Relaxed surfaces of Ag2CdGeTe2Se2 (C2)

Miller indices refer to the conventional cell with roughly a = 13.9 Å, b = 6.2 Å, c = 6.2 Å, beta = 115.5°. A slab's termination, or an adsorbate's site, needn't be the most stable one. Unless it was free, the lattice is the bulk crystal's, which may come from another functional.

A (100) slab (4 Ag, 2 Cd, 2 Ge, 4 Se and 4 Te atoms), relaxed in RPBE:
16
Lattice="6.2952 0 0 0 6.2777 0 0 0 27.1377" pbc="T T F"
Ag 0.093 6.159 8.427
Te 4.731 1.916 8.69
Se 1.69 4.297 8.924
Cd 3.134 0.013 10.311
Ge 0.12 3.134 10.407
Se 1.378 1.6 11.854
Te 4.909 4.646 12.015
Ag 3.063 3.023 13.363
Ag 6.21 0.223 13.774
Te 1.761 4.877 15.122
Se 4.525 1.646 15.284
Ge 3.268 0.112 16.73
Cd 6.282 3.233 16.826
Se 4.837 5.226 18.214
Te 1.583 1.33 18.448
Ag 3.241 3.365 18.711

A (100) slab with N added as an adsorbate (4 Ag, 2 Cd, 2 Ge, 1 N, 4 Se and 4 Te atoms, net moment 1 μB), relaxed in RPBE with the first 11 atoms held:
17
Lattice="0 6.2777 0 -6.2952 0 0 0 0 27.1377" pbc="T T F"
Ag -6.202 6.159 7.177
Te -1.565 1.916 7.44
Se -4.605 4.297 7.674
Cd -3.161 0.013 9.061
Ge -6.175 3.134 9.157
Se -4.918 1.6 10.604
Te -1.386 4.646 10.765
Ag -3.232 3.023 12.113
Ag -0.085 0.223 12.524
Te -4.534 4.877 13.872
Se -1.77 1.646 14.034
Ge -2.991 0.05 15.519
Cd -0.132 3.349 15.494
N -4.367 0.257 16.765
Se -1.399 5.228 16.984
Ag -3.378 3.764 17.55
Te -5.168 1.82 17.744

A (100) slab with N added as an adsorbate (4 Ag, 2 Cd, 2 Ge, 1 N, 4 Se and 4 Te atoms, net moment 0.8 μB), relaxed in RPBE with the first 11 atoms held:
17
Lattice="0 6.2777 0 -6.2952 0 0 0 0 27.1377" pbc="T T F"
Ag -6.202 6.159 7.177
Te -1.565 1.916 7.44
Se -4.605 4.297 7.674
Cd -3.161 0.013 9.061
Ge -6.175 3.134 9.157
Se -4.918 1.6 10.604
Te -1.386 4.646 10.765
Ag -3.232 3.023 12.113
Ag -0.085 0.223 12.524
Te -4.534 4.877 13.872
Se -1.77 1.646 14.034
Ge -2.996 0.08 15.49
Cd -0.137 3.273 15.555
Se -1.525 5.153 17.005
N -5.393 2.617 17.423
Ag -3.612 3.817 17.447
Te -4.361 0.962 17.688

A (100) slab (4 Ag, 2 Cd, 2 Ge, 4 Se and 4 Te atoms), relaxed in RPBE with the first 11 atoms held:
16
Lattice="0 6.2777 0 -6.2952 0 0 0 0 27.1377" pbc="T T F"
Ag -6.202 6.159 7.177
Te -1.565 1.916 7.44
Se -4.605 4.297 7.674
Cd -3.161 0.013 9.061
Ge -6.175 3.134 9.157
Se -4.918 1.6 10.604
Te -1.386 4.646 10.765
Ag -3.232 3.023 12.113
Ag -0.085 0.223 12.524
Te -4.534 4.877 13.872
Se -1.77 1.646 14.034
Ge -3.025 0.11 15.473
Cd -0.015 3.233 15.582
Se -1.457 5.228 16.96
Te -4.705 1.328 17.197
Ag -3.061 3.369 17.453
